Relaxed structures from a DFT study of an adlayer of Me-amd on Co/Si-terminated CoSi(100)

They can include metastable forms and reference structures, such as a clean host or a free molecule. Learned potentials proposed many of the starting structures, and made any amorphous part.

A slab (C16Co48H36N8Si48), relaxed in rev-vdW-DF2 with the first 48 atoms held:
156
Lattice="12.4992 0 0 -3.1248 9.3744 0 0 0 27.5" pbc="T T F"
Co 0 2.219 6
Co 6.25 2.219 6
Co 3.125 5.344 6
Co 9.374 5.344 6
Co 0 8.469 6
Co 6.25 8.469 6
Si 0.983 0 6.055
Si 7.232 0 6.055
Si 4.107 3.125 6.055
Si 10.357 3.125 6.055
Si 0.983 6.25 6.055
Si 7.232 6.25 6.055
Si 4.687 0.58 6.874
Si 10.937 0.58 6.874
Co 2.468 1.562 6.929
Co 8.718 1.562 6.929
Si 1.562 3.704 6.874
Si 7.812 3.704 6.874
Co -0.657 4.687 6.929
Co 5.593 4.687 6.929
Si -1.562 6.829 6.874
Si 4.687 6.829 6.874
Co 2.468 7.812 6.929
Co 8.718 7.812 6.929
Co 4.687 2.468 8.21
Co 10.937 2.468 8.21
Co 1.562 5.593 8.21
Co 7.812 5.593 8.21
Co -1.562 8.718 8.21
Co 4.687 8.718 8.21
Si 0.58 1.562 8.264
Si 6.829 1.562 8.264
Si 3.704 4.687 8.264
Si 9.954 4.687 8.264
Si 0.58 7.812 8.264
Si 6.829 7.812 8.264
Co 5.344 0 9.138
Co 11.594 0 9.138
Si 3.125 0.983 9.084
Si 9.374 0.983 9.084
Co 2.219 3.125 9.138
Co 8.469 3.125 9.138
Si 0 4.107 9.084
Si 6.25 4.107 9.084
Co -0.906 6.25 9.138
Co 5.344 6.25 9.138
Si 3.125 7.232 9.084
Si 9.374 7.232 9.084
Co 0.012 2.204 10.422
Co 6.268 2.235 10.422
Co 9.382 5.347 10.435
Co 3.151 5.356 10.418
Co 0.02 8.465 10.415
Co 6.263 8.479 10.427
Si 4.113 3.121 10.487
Si 10.356 3.117 10.476
Si 7.233 6.247 10.502
Si 0.991 6.256 10.479
Si -2.137 9.358 10.489
Si 4.105 9.369 10.493
Si 10.964 0.548 11.328
Si 4.704 0.555 11.319
Co 2.489 1.503 11.32
Co 8.711 1.566 11.33
Si 1.579 3.678 11.27
Si 7.825 3.691 11.34
Co -0.64 4.645 11.295
Si -1.552 6.803 11.299
Si 4.707 6.811 11.329
Co 8.728 7.788 11.346
Co 5.605 4.674 11.356
Co 2.48 7.798 11.351
Co 4.703 2.46 12.575
Co 10.968 2.468 12.582
Co 1.618 5.591 12.56
Co 7.829 5.577 12.621
Co -1.513 8.692 12.587
Co 4.702 8.707 12.605
Si 0.589 1.48 12.806
Si 6.833 1.553 12.804
Si 3.737 4.663 12.829
Si 9.952 4.667 12.807
Si 0.61 7.799 12.835
Si 6.844 7.758 12.816
Co 2.21 3.053 13.337
Si 9.434 0.905 13.417
Si 0.115 3.998 13.403
Co -0.851 6.124 13.374
Co 5.364 6.159 13.503
Co 8.45 9.239 13.539
Co 2.255 9.28 13.5
Si 3.24 0.895 13.593
Co 8.492 3.025 13.56
Si 6.301 3.984 13.62
Si 3.188 7.095 13.605
Si 9.507 7.163 13.594
H -1.17 5.836 15.258
H 1.009 6.198 15.302
N 5.389 0.186 15.415
N 3.137 0.709 15.441
N 6.128 3.617 15.441
H 4.048 3.697 15.361
N 5.303 6.455 15.426
N 3.021 6.623 15.406
N 9.708 7.173 15.443
H 1.164 1.368 15.5
N 8.42 3.415 15.476
N 8.574 9.174 15.492
H 11.119 1.771 15.642
H 10.485 3.712 15.579
H 7.374 6.255 15.568
H 7.179 1.223 15.704
H 4.234 8.859 15.667
C -1.499 6.692 15.912
H -0.742 7.491 15.875
C 6.706 0.285 16.033
C 4.292 0.433 16.108
C 7.274 3.522 16.137
C 4.843 3.567 16.111
C 1.766 6.365 16.078
C 4.177 6.601 16.099
C 9.151 8.193 16.149
C 2.018 1.278 16.182
C 6.539 6.639 16.164
C 11.074 0.865 16.252
C 9.619 3.701 16.251
H 6.713 7.712 16.35
H 10.001 0.653 16.443
H 2.252 2.29 16.569
H 4.693 2.592 16.588
H 9.545 4.692 16.728
H 1.818 5.444 16.687
H 1.433 7.2 16.719
H 4.73 4.349 16.873
H -1.523 6.263 16.932
H 1.716 0.649 17.031
H 9.802 2.959 17.049
H 6.691 0.277 17.135
H 6.529 6.124 17.14
H 11.572 1.064 17.217
C 4.215 0.362 17.618
C 7.266 3.518 17.647
C 4.166 6.809 17.597
C 9.166 8.106 17.66
H 4.829 7.647 17.865
H 0.289 9.035 17.901
H 7.873 2.683 18.028
H 7.71 4.444 18.047
H 3.159 7.04 17.96
H 9.357 7.073 17.978
H 5.146 0.004 18.066
H 3.962 1.331 18.078
H 6.255 3.422 18.054
H 4.531 5.926 18.146
H 8.197 8.415 18.075
H -2.563 8.747 18.12

A slab (C16Co48H36N8Si48), relaxed in rev-vdW-DF2 with the first 48 atoms held:
156
Lattice="12.4992 0 0 -3.1248 9.3744 0 0 0 27.5" pbc="T T F"
Co 0 2.219 6
Co 6.25 2.219 6
Co 3.125 5.344 6
Co 9.374 5.344 6
Co 0 8.469 6
Co 6.25 8.469 6
Si 0.983 0 6.055
Si 7.232 0 6.055
Si 4.107 3.125 6.055
Si 10.357 3.125 6.055
Si 0.983 6.25 6.055
Si 7.232 6.25 6.055
Si 4.687 0.58 6.874
Si 10.937 0.58 6.874
Co 2.468 1.562 6.929
Co 8.718 1.562 6.929
Si 1.562 3.704 6.874
Si 7.812 3.704 6.874
Co -0.657 4.687 6.929
Co 5.593 4.687 6.929
Si -1.562 6.829 6.874
Si 4.687 6.829 6.874
Co 2.468 7.812 6.929
Co 8.718 7.812 6.929
Co 4.687 2.468 8.21
Co 10.937 2.468 8.21
Co 1.562 5.593 8.21
Co 7.812 5.593 8.21
Co -1.562 8.718 8.21
Co 4.687 8.718 8.21
Si 0.58 1.562 8.264
Si 6.829 1.562 8.264
Si 3.704 4.687 8.264
Si 9.954 4.687 8.264
Si 0.58 7.812 8.264
Si 6.829 7.812 8.264
Co 5.344 0 9.138
Co 11.594 0 9.138
Si 3.125 0.983 9.084
Si 9.374 0.983 9.084
Co 2.219 3.125 9.138
Co 8.469 3.125 9.138
Si 0 4.107 9.084
Si 6.25 4.107 9.084
Co -0.906 6.25 9.138
Co 5.344 6.25 9.138
Si 3.125 7.232 9.084
Si 9.374 7.232 9.084
Co 0.012 2.227 10.423
Co 6.269 2.211 10.422
Co 9.393 5.333 10.422
Co 3.138 5.357 10.421
Co 0.016 8.48 10.421
Co 6.268 8.477 10.428
Si 7.244 0.01 10.493
Si 4.104 3.105 10.481
Si 10.359 3.118 10.505
Si 0.977 6.244 10.488
Si 7.244 6.241 10.48
Si -2.143 9.367 10.495
Si 4.704 0.55 11.327
Si 10.944 0.564 11.298
Co 2.48 1.541 11.348
Si 1.576 3.68 11.32
Si 7.839 3.675 11.331
Co 5.6 4.663 11.258
Si -1.545 6.79 11.322
Si 4.707 6.831 11.289
Co 2.48 7.805 11.33
Co 8.739 7.75 11.323
Co 8.733 1.552 11.358
Co -0.652 4.655 11.36
Co 4.713 2.437 12.589
Co 10.979 2.468 12.623
Co 1.576 5.583 12.581
Co 7.85 5.593 12.589
Co -1.532 8.7 12.576
Co 4.744 8.733 12.609
Si 6.829 1.485 12.811
Si 0.625 1.562 12.838
Si 3.731 4.661 12.772
Si 0.585 7.789 12.793
Si 6.858 7.815 12.839
Si 9.948 4.615 12.861
Co 8.53 9.293 13.33
Si 6.267 4.066 13.359
Co 5.341 6.191 13.384
Si 3.228 7.121 13.429
Co 2.284 3.057 13.467
Co -0.856 6.136 13.475
Co 2.237 9.225 13.55
Si 3.205 0.877 13.616
Si 9.532 0.953 13.63
Co 8.354 3.001 13.596
Si 0.109 3.973 13.63
Si 9.491 7.104 13.586
N 3.043 0.589 15.447
H 1.006 1.033 15.383
H 4.38 3.014 15.449
N 2.351 3.438 15.375
N -0.819 6.474 15.384
N 9.402 6.82 15.419
H 7.853 8.835 15.42
N 5.28 0.018 15.474
N 9.488 0.898 15.492
N 8.07 2.712 15.548
H 10.495 3.526 15.494
N 0.068 3.624 15.466
H 1.204 5.965 15.459
H 7.351 6.416 15.459
H 4.2 8.989 15.627
H 6.564 4.171 15.761
C 3.646 3.601 16.013
H 3.98 4.658 15.973
C 0.478 6.535 16.047
C 4.162 0.294 16.139
C 1.738 0.617 16.088
C 1.26 3.603 16.102
C 8.218 6.374 16.135
C -1.911 6.714 16.079
H 0.843 7.566 16.069
C 8.727 1.757 16.194
C -1.171 3.512 16.208
C 3.299 8.921 16.246
C 7.222 9.334 16.18
C 7.004 3.342 16.329
H -1.724 8.977 16.337
H 8.353 5.33 16.447
H 6.198 2.616 16.539
H 3.17 7.852 16.518
H 6.643 8.551 16.7
H 11.291 2.56 16.765
H 11.027 0.448 16.902
H -1.324 4.336 16.924
H 1.718 1.231 16.998
H 7.999 6.976 17.032
H 3.657 3.272 17.067
H 0.451 6.142 17.074
H 6.579 0.116 17.175
H 7.357 3.753 17.291
C 1.338 3.791 17.601
C -1.928 6.874 17.586
C 4.143 0.266 17.651
C 8.67 1.646 17.702
H 1.967 4.66 17.844
H 9.804 7.6 17.887
H 0.35 3.948 18.044
H -0.965 7.218 17.975
H 1.451 8.706 18.038
H 3.131 0.363 18.053
H 9.111 0.714 18.068
H 4.749 1.096 18.054
H 7.639 1.699 18.073
H 1.795 2.921 18.097
H 10.324 5.921 18.086
H 9.219 2.488 18.16

A slab (C20Co48H45N10Si48), relaxed in rev-vdW-DF2 with the first 48 atoms held:
171
Lattice="12.4992 0 0 -3.1248 9.3744 0 0 0 27.5" pbc="T T F"
Co 0 2.219 6
Co 6.25 2.219 6
Co 3.125 5.344 6
Co 9.374 5.344 6
Co 0 8.469 6
Co 6.25 8.469 6
Si 0.983 0 6.055
Si 7.232 0 6.055
Si 4.107 3.125 6.055
Si 10.357 3.125 6.055
Si 0.983 6.25 6.055
Si 7.232 6.25 6.055
Si 4.687 0.58 6.874
Si 10.937 0.58 6.874
Co 2.468 1.562 6.929
Co 8.718 1.562 6.929
Si 1.562 3.704 6.874
Si 7.812 3.704 6.874
Co -0.657 4.687 6.929
Co 5.593 4.687 6.929
Si -1.562 6.829 6.874
Si 4.687 6.829 6.874
Co 2.468 7.812 6.929
Co 8.718 7.812 6.929
Co 4.687 2.468 8.21
Co 10.937 2.468 8.21
Co 1.562 5.593 8.21
Co 7.812 5.593 8.21
Co -1.562 8.718 8.21
Co 4.687 8.718 8.21
Si 0.58 1.562 8.264
Si 6.829 1.562 8.264
Si 3.704 4.687 8.264
Si 9.954 4.687 8.264
Si 0.58 7.812 8.264
Si 6.829 7.812 8.264
Co 5.344 0 9.138
Co 11.594 0 9.138
Si 3.125 0.983 9.084
Si 9.374 0.983 9.084
Co 2.219 3.125 9.138
Co 8.469 3.125 9.138
Si 0 4.107 9.084
Si 6.25 4.107 9.084
Co -0.906 6.25 9.138
Co 5.344 6.25 9.138
Si 3.125 7.232 9.084
Si 9.374 7.232 9.084
Co 0.023 2.225 10.413
Co 6.265 2.24 10.429
Co 9.384 5.331 10.426
Co 3.159 5.354 10.426
Co 0.018 8.482 10.413
Co 6.265 8.464 10.421
Si 7.237 0.008 10.469
Si 4.114 3.129 10.5
Si 10.357 3.118 10.478
Si 0.987 6.237 10.473
Si 7.24 6.222 10.508
Si -2.139 9.363 10.48
Si 10.958 0.528 11.291
Si 4.699 0.562 11.318
Co 2.471 1.546 11.349
Co 8.711 1.547 11.329
Si 1.591 3.676 11.317
Co -0.644 4.649 11.338
Si -1.557 6.783 11.314
Si 4.73 6.809 11.331
Co 8.733 7.747 11.325
Co 2.477 7.808 11.309
Si 7.837 3.683 11.358
Co 5.614 4.674 11.385
Co 10.964 2.421 12.544
Co 4.692 2.429 12.596
Co 1.604 5.574 12.557
Co 7.87 5.59 12.647
Co -1.538 8.685 12.556
Co 4.71 8.738 12.569
Si 0.582 7.79 12.74
Si 0.601 1.518 12.799
Si 6.811 1.529 12.817
Si 3.741 4.64 12.832
Si 9.973 4.637 12.846
Si 6.831 7.773 12.805
Co -0.799 6.128 13.438
Si 3.218 7.141 13.395
Co 8.524 9.208 13.384
Si 9.457 0.883 13.478
Co 2.227 3.048 13.51
Co 8.478 2.99 13.547
Si 0.049 3.942 13.54
Co 2.189 9.212 13.536
Si 3.161 0.874 13.592
Si 6.323 4.056 13.605
Co 5.348 6.198 13.58
Si 9.574 7.079 13.683
H 8.157 8.865 15.124
N 9.532 0.683 15.296
H 0.937 1.11 15.322
H 1.358 5.585 15.308
N -0.54 6.434 15.332
N 2.893 0.483 15.398
H 6.41 1.865 15.35
N 2.088 3.385 15.436
N -0.176 3.521 15.353
N 5.918 3.867 15.396
H 10.364 4.113 15.389
H 11.556 1.268 15.5
N 8.561 2.76 15.534
H 3.88 4.315 15.515
N 1.968 9.256 15.451
H 4.704 2.204 15.596
N 5.593 6.125 15.579
N 9.712 6.818 15.561
H 1.337 7.296 15.619
H 4.013 9.069 15.627
C 10.907 0.402 15.686
C 0.816 6.364 15.846
H 7.697 6.946 15.848
C 5.712 2.527 15.863
H 8.103 4.725 15.944
H 5.622 8.179 15.921
C 1.583 0.551 16.002
C 3.965 0.105 16.106
C 8.983 1.651 16.085
C 0.937 3.416 16.073
C 11.123 3.761 16.088
C -1.554 6.701 16.12
H -1.983 8.928 16.109
C 3.151 3.948 16.226
C 5.721 4.95 16.169
C 3.121 8.902 16.234
C 8.314 3.817 16.5
C 8.598 6.952 16.463
C 5.551 7.253 16.495
H 3.075 7.828 16.483
H 10.775 2.842 16.569
H 10.991 0.119 16.747
H 2.812 4.813 16.825
H 5.86 2.406 16.948
H 3.618 3.225 16.915
H -1.226 4.512 16.871
H 0.877 6.173 16.929
H 1.588 1.058 16.976
H 9.198 3.983 17.135
H 4.633 7.253 17.098
H 8.635 7.874 17.064
H 6.347 0.094 17.177
H 7.503 3.584 17.194
H 8.53 6.123 17.183
H 6.376 7.245 17.226
C 3.919 0.012 17.612
C 8.941 1.403 17.577
C 0.856 3.377 17.584
C -1.465 6.834 17.626
C 5.623 4.861 17.677
H 9.121 0.343 17.794
H 0.032 2.721 17.901
H 2.897 0.006 17.996
H 7.951 1.672 17.976
H 1.788 3 18.02
H 0.662 4.372 18.017
H 4.716 5.374 18.029
H -0.438 6.801 17.995
H -1.914 7.778 17.967
H 1.303 8.48 17.97
H 4.442 0.875 18.06
H 9.679 2.003 18.137
H 5.592 3.835 18.052
H 10.468 6.026 18.118
H 6.476 5.372 18.152

A slab (C24Co48H54N12Si48), relaxed in rev-vdW-DF2 with the first 48 atoms held:
186
Lattice="12.4992 0 0 -3.1248 9.3744 0 0 0 27.5" pbc="T T F"
Co 0 2.219 6
Co 6.25 2.219 6
Co 3.125 5.344 6
Co 9.374 5.344 6
Co 0 8.469 6
Co 6.25 8.469 6
Si 0.983 0 6.055
Si 7.232 0 6.055
Si 4.107 3.125 6.055
Si 10.357 3.125 6.055
Si 0.983 6.25 6.055
Si 7.232 6.25 6.055
Si 4.687 0.58 6.874
Si 10.937 0.58 6.874
Co 2.468 1.562 6.929
Co 8.718 1.562 6.929
Si 1.562 3.704 6.874
Si 7.812 3.704 6.874
Co -0.657 4.687 6.929
Co 5.593 4.687 6.929
Si -1.562 6.829 6.874
Si 4.687 6.829 6.874
Co 2.468 7.812 6.929
Co 8.718 7.812 6.929
Co 4.687 2.468 8.21
Co 10.937 2.468 8.21
Co 1.562 5.593 8.21
Co 7.812 5.593 8.21
Co -1.562 8.718 8.21
Co 4.687 8.718 8.21
Si 0.58 1.562 8.264
Si 6.829 1.562 8.264
Si 3.704 4.687 8.264
Si 9.954 4.687 8.264
Si 0.58 7.812 8.264
Si 6.829 7.812 8.264
Co 5.344 0 9.138
Co 11.594 0 9.138
Si 3.125 0.983 9.084
Si 9.374 0.983 9.084
Co 2.219 3.125 9.138
Co 8.469 3.125 9.138
Si 0 4.107 9.084
Si 6.25 4.107 9.084
Co -0.906 6.25 9.138
Co 5.344 6.25 9.138
Si 3.125 7.232 9.084
Si 9.374 7.232 9.084
Co 0.017 2.238 10.409
Co 6.272 2.233 10.419
Co 9.391 5.338 10.425
Co 3.141 5.358 10.425
Co 0.025 8.469 10.418
Co 6.262 8.457 10.43
Si 4.114 3.143 10.476
Si 10.362 3.138 10.482
Si 0.986 6.238 10.493
Si 7.23 6.234 10.487
Si -2.141 9.358 10.468
Si 4.122 9.36 10.497
Si 10.942 0.545 11.291
Si 4.735 0.57 11.284
Co 8.726 1.54 11.336
Co 2.474 1.558 11.277
Si 1.574 3.679 11.326
Si 7.842 3.668 11.34
Si -1.551 6.802 11.323
Co 2.497 7.782 11.345
Co 8.736 7.752 11.325
Co -0.656 4.687 11.379
Co 5.579 4.691 11.359
Si 4.697 6.788 11.372
Co 10.985 2.469 12.547
Co 4.718 2.486 12.575
Co 1.574 5.545 12.596
Co 7.831 5.57 12.586
Co -1.536 8.717 12.557
Co 4.716 8.679 12.613
Si 0.585 1.539 12.755
Si 6.855 1.531 12.798
Si 6.822 7.746 12.817
Si 0.624 7.766 12.757
Si 3.684 4.631 12.886
Si 9.97 4.632 12.865
Si 3.227 0.863 13.329
Co 8.543 9.235 13.349
Si 9.565 0.938 13.549
Co 2.209 2.919 13.53
Si 6.314 4.018 13.469
Co -0.891 6.259 13.521
Co 2.253 9.307 13.454
Co 8.448 2.982 13.579
Si 0.082 4.044 13.64
Si 3.098 7.129 13.616
Si 9.401 7.054 13.586
Co 5.328 6.056 13.69
H 4.796 8.438 14.992
H 8.442 8.957 15.104
H 0.641 8.256 15.205
N 10.003 1.012 15.329
N -1.002 7.019 15.335
H -0.395 1.31 15.443
N 1.966 2.69 15.418
N -0.097 3.707 15.434
N 9.254 6.739 15.417
N 2.678 7.064 15.402
N 2.565 9.345 15.38
H 5.799 2.061 15.472
N 8.581 2.78 15.542
H 6.431 8.231 15.5
H 3.389 1.167 15.601
H 10.452 4.429 15.561
H 2.991 5.007 15.563
H 7.244 6.377 15.558
N 5.266 6.487 15.631
C 11.343 0.548 15.659
C 5.413 7.92 15.742
H 1.305 5.548 15.791
H 7.203 4.305 15.889
C 2.357 5.787 15.997
C -0.011 7.855 15.975
C 5.973 1.188 16.11
C 9.354 1.885 16.125
C 0.949 3.164 16.111
C -2.107 6.977 16.062
C 2.652 8.223 16.08
C 3.045 2.05 16.159
H 3.885 2.755 16.202
C -1.213 4.183 16.226
C 8.059 6.69 16.203
H 7.025 1.191 16.424
C 7.848 3.635 16.453
H -0.468 8.702 16.51
H 11.479 0.237 16.71
H 0.574 7.278 16.703
H 7.836 7.656 16.675
H 5.16 8.34 16.723
H -0.936 5.078 16.798
C 5.255 5.787 16.811
H 10.968 3.417 16.939
N 4.968 4.51 16.859
H 5.346 1.289 17.008
H 8.145 5.971 17.02
H 8.555 4.231 17.053
H 2.528 5.762 17.081
H 2.742 1.691 17.156
H 7.217 3.073 17.155
C -2.11 7.197 17.542
C 9.483 1.741 17.621
C 0.916 3.15 17.615
C 2.679 8.276 17.587
H -2.495 8.204 17.836
H 10.466 1.352 17.913
H 3.528 8.88 17.94
H 8.724 1.022 17.978
H 0.464 2.216 18.004
H 1.925 3.204 18.034
H 0.342 4.001 18.001
H 9.729 6.465 18.031
H -1.11 7.106 17.977
H 2.76 7.287 18.044
H 6.053 7.477 18.027
H 1.766 8.757 17.969
H 4.61 2.848 18.078
C 5.619 6.481 18.124
H 9.316 2.679 18.162
C 4.911 3.897 18.17
H 5.874 3.908 18.723
H 6.356 5.862 18.657
H 4.169 4.376 18.844
H 4.746 6.552 18.792
H 7.46 8.795 19.108
N 0.003 0.237 19.18
N 2.262 0.643 19.25
H 4.312 1.018 19.365
C 1.128 0.398 19.898
C 8.206 9.105 19.858
C 3.454 0.85 20.036
H 10.825 0.481 20.505
H 8.397 8.218 20.497
H 3.403 1.737 20.705
H 0.595 9.363 20.687
C 1.119 0.295 21.419
H 0.11 0.308 21.844
H -1.512 8.741 21.751
H 1.685 1.126 21.864

A slab (C24Co48H54N12Si48), relaxed in rev-vdW-DF2 with the first 48 atoms held:
186
Lattice="12.4992 0 0 -3.1248 9.3744 0 0 0 27.5" pbc="T T F"
Co 0 2.219 6
Co 6.25 2.219 6
Co 3.125 5.344 6
Co 9.374 5.344 6
Co 0 8.469 6
Co 6.25 8.469 6
Si 0.983 0 6.055
Si 7.232 0 6.055
Si 4.107 3.125 6.055
Si 10.357 3.125 6.055
Si 0.983 6.25 6.055
Si 7.232 6.25 6.055
Si 4.687 0.58 6.874
Si 10.937 0.58 6.874
Co 2.468 1.562 6.929
Co 8.718 1.562 6.929
Si 1.562 3.704 6.874
Si 7.812 3.704 6.874
Co -0.657 4.687 6.929
Co 5.593 4.687 6.929
Si -1.562 6.829 6.874
Si 4.687 6.829 6.874
Co 2.468 7.812 6.929
Co 8.718 7.812 6.929
Co 4.687 2.468 8.21
Co 10.937 2.468 8.21
Co 1.562 5.593 8.21
Co 7.812 5.593 8.21
Co -1.562 8.718 8.21
Co 4.687 8.718 8.21
Si 0.58 1.562 8.264
Si 6.829 1.562 8.264
Si 3.704 4.687 8.264
Si 9.954 4.687 8.264
Si 0.58 7.812 8.264
Si 6.829 7.812 8.264
Co 5.344 0 9.138
Co 11.594 0 9.138
Si 3.125 0.983 9.084
Si 9.374 0.983 9.084
Co 2.219 3.125 9.138
Co 8.469 3.125 9.138
Si 0 4.107 9.084
Si 6.25 4.107 9.084
Co -0.906 6.25 9.138
Co 5.344 6.25 9.138
Si 3.125 7.232 9.084
Si 9.374 7.232 9.084
Co 0.008 2.231 10.432
Co 6.258 2.231 10.432
Co 3.139 5.342 10.416
Co 9.388 5.342 10.416
Co 0.022 8.472 10.409
Co 6.272 8.472 10.409
Si 4.112 3.13 10.505
Si 10.362 3.13 10.505
Si 0.984 6.222 10.495
Si 7.234 6.222 10.495
Si -2.142 9.37 10.477
Si 4.108 9.37 10.476
Si 4.726 0.569 11.307
Si 10.976 0.569 11.307
Co 2.476 1.541 11.303
Co 8.726 1.542 11.303
Co -0.641 4.667 11.345
Co 5.609 4.667 11.345
Si -1.546 6.797 11.305
Si 4.703 6.797 11.305
Co 2.488 7.765 11.322
Co 8.737 7.765 11.322
Si 1.548 3.658 11.359
Si 7.798 3.658 11.359
Co 4.743 2.49 12.627
Co 10.993 2.49 12.627
Co 1.611 5.531 12.591
Co 7.861 5.531 12.591
Co -1.535 8.713 12.554
Co 4.714 8.713 12.554
Si 0.607 7.768 12.736
Si 6.857 7.768 12.736
Si 0.586 1.551 12.846
Si 6.836 1.551 12.846
Si 3.755 4.64 12.836
Si 10.004 4.64 12.837
Si 3.229 0.9 13.389
Si 9.479 0.9 13.389
Co 2.219 2.994 13.521
Co 8.469 2.994 13.522
Co -0.838 6.185 13.454
Co 5.412 6.185 13.454
Co 2.237 9.221 13.457
Co 8.487 9.221 13.457
Si 3.178 7.084 13.562
Si 9.427 7.084 13.562
Si 0.166 4.163 13.921
Si 6.415 4.163 13.921
H -1.424 8.571 15.098
H 4.826 8.572 15.098
N -0.649 6.634 15.316
N 5.6 6.634 15.316
N 2.757 6.846 15.334
N 9.007 6.846 15.335
N 2.448 9.092 15.344
N 8.698 9.092 15.345
H -0.548 1.759 15.402
H 5.702 1.759 15.402
H 2.442 2.731 15.394
H 8.691 2.728 15.395
H 3.479 4.904 15.354
H 9.73 4.904 15.355
H 0.251 8.514 15.615
H 6.501 8.514 15.616
C -0.723 8.027 15.741
C 5.527 8.027 15.741
H 4.138 2.585 15.809
H 10.386 2.584 15.814
N -0.104 4.432 15.786
N 6.144 4.432 15.786
C 2.91 5.579 16.003
C 9.16 5.579 16.003
C 2.545 7.968 16.037
C 8.796 7.968 16.037
C 5.895 0.915 16.066
C 12.144 0.915 16.066
H 1.942 5.116 16.191
H 8.191 5.115 16.189
C -0.392 5.705 16.204
C 5.857 5.706 16.205
H 0.72 0.9 16.328
H 6.971 0.899 16.326
C 3.173 2.56 16.328
C 9.42 2.559 16.332
H 0.827 2.694 16.467
H 7.076 2.694 16.468
H -1.008 8.189 16.785
H 5.241 8.191 16.785
C 0.277 3.53 16.872
H 3.071 3.475 16.93
C 6.525 3.531 16.872
H 9.316 3.475 16.932
H 3.461 5.678 16.946
H 9.709 5.677 16.947
H 5.298 1.035 16.982
H 11.546 1.035 16.981
N 2.896 1.351 16.954
N 9.144 1.35 16.958
H -0.6 3.154 17.425
H 5.649 3.154 17.425
C 2.484 7.999 17.536
C 8.735 7.999 17.537
H 0.942 4.02 17.594
H 7.19 4.021 17.594
C -0.407 5.976 17.694
C 5.842 5.978 17.694
H -0.827 6.955 17.944
H 5.422 6.956 17.943
H 1.582 8.547 17.858
H 3.371 8.527 17.936
H 7.834 8.548 17.86
H 9.623 8.526 17.936
H 2.456 6.998 17.976
H 8.706 6.998 17.977
H 0.608 5.955 18.116
H 6.858 5.957 18.116
H -0.979 5.195 18.216
H 5.271 5.196 18.216
C 2.587 1.261 18.263
C 8.821 1.262 18.264
N 2.217 0.074 18.721
N 8.448 0.076 18.721
H 3.072 3.357 18.76
H 9.295 3.361 18.762
C 2.71 2.434 19.229
C 8.93 2.438 19.229
H 1.742 2.649 19.708
H 7.955 2.651 19.696
H 3.41 2.178 20.04
H 9.62 2.184 20.049
C -1.171 9.297 20.133
C 5.043 9.303 20.13
H -1.466 8.256 20.335
H 4.748 8.261 20.332
H 1.131 0.57 20.506
H 7.34 0.574 20.491
H 2.835 0.14 20.773
H 9.041 0.149 20.781
